Relaxed structures: In0.0625Al0.9375As0.0625P0.9375/In0.3125Al0.6875As0.0625P0.9375 on In0.0625Al0.9375P(001)

Each layer is strained to the substrate's lattice, and an alloy is one quasirandom cell.

A superlattice of the two layers (Al37As3In11P45), relaxed in r2SCAN:
96
Lattice="7.764 0 0 0 7.764 0 0 0 33.6778" pbc="T T T"
Al 0.016 3.909 0.713
Al 3.864 3.915 0.722
In 0.016 7.738 0.714
Al 3.861 7.73 0.748
P 1.942 3.901 2.103
P 5.82 3.918 2.067
P 2.033 7.75 2.201
P 5.729 7.736 2.161
Al 5.77 1.963 3.425
Al 1.993 1.963 3.464
Al 1.953 5.806 3.516
Al 5.81 5.807 3.504
As 7.754 1.943 4.83
P 3.892 1.954 4.853
P 3.885 5.814 4.872
P 7.76 5.823 4.851
Al 3.885 0.003 6.212
Al 3.885 3.881 6.21
Al 7.761 3.918 6.239
Al 7.761 7.729 6.243
P 1.956 3.887 7.562
P 5.808 3.888 7.567
P 1.948 7.761 7.587
P 5.817 7.76 7.591
Al 1.952 1.957 8.923
Al 5.812 1.957 8.924
Al 1.958 5.809 8.932
Al 5.807 5.809 8.932
P -0.001 2.037 10.239
P 7.763 5.73 10.245
P 3.883 1.949 10.299
P 3.884 5.817 10.304
Al 3.886 7.763 11.642
In 7.759 0.006 11.709
Al 3.885 3.886 11.67
Al 7.761 3.88 11.693
P 1.956 3.888 13.041
P 5.688 0.004 13.127
P 5.808 3.882 13.057
P 2.075 7.762 13.109
Al 2.026 1.954 14.406
Al 5.735 1.955 14.444
Al 1.986 5.816 14.426
Al 5.778 5.815 14.437
As 0.018 1.855 15.735
P 0.004 5.906 15.691
P 3.877 5.795 15.85
P 3.859 1.966 15.893
In 0.028 3.937 17.238
Al 0.019 7.7 17.189
Al 3.866 7.741 17.207
Al 3.859 3.902 17.264
P 5.841 7.747 18.495
P 5.733 3.886 18.642
P 1.926 7.646 18.579
P 2.036 3.986 18.743
In 1.93 1.885 20.11
In 5.847 1.892 20.126
Al 1.941 5.869 20.137
In 5.831 5.861 20.153
P 3.882 1.822 21.649
P 0.108 5.836 21.642
P 3.779 5.949 21.578
P 0.014 1.933 21.73
Al 0.059 3.9 23.023
In 3.836 3.901 23.024
Al 0.019 7.749 23.052
Al 3.868 7.751 23.058
P 1.95 7.763 24.421
P 5.816 7.751 24.399
P 1.842 3.883 24.542
As 5.926 3.889 24.523
Al 1.935 1.902 25.82
Al 1.936 5.861 25.818
Al 5.822 1.858 25.857
Al 5.822 5.902 25.855
P 0.018 1.812 27.176
P 3.857 1.92 27.209
P 3.868 5.843 27.189
P 0.01 5.953 27.157
Al 3.861 3.895 28.537
In 0.021 3.893 28.583
Al 3.854 7.75 28.595
Al 0.028 7.752 28.642
P 5.811 0.001 29.908
P 5.699 3.876 29.947
P 2.067 3.979 30.039
P 1.955 7.67 30.018
In 1.986 1.945 31.5
In 5.772 1.935 31.502
Al 1.981 5.819 31.49
In 5.783 5.824 31.494
P 0.099 5.721 32.893
P 7.761 2.043 32.998
P 3.779 5.838 33.019
P 3.879 1.927 33.143
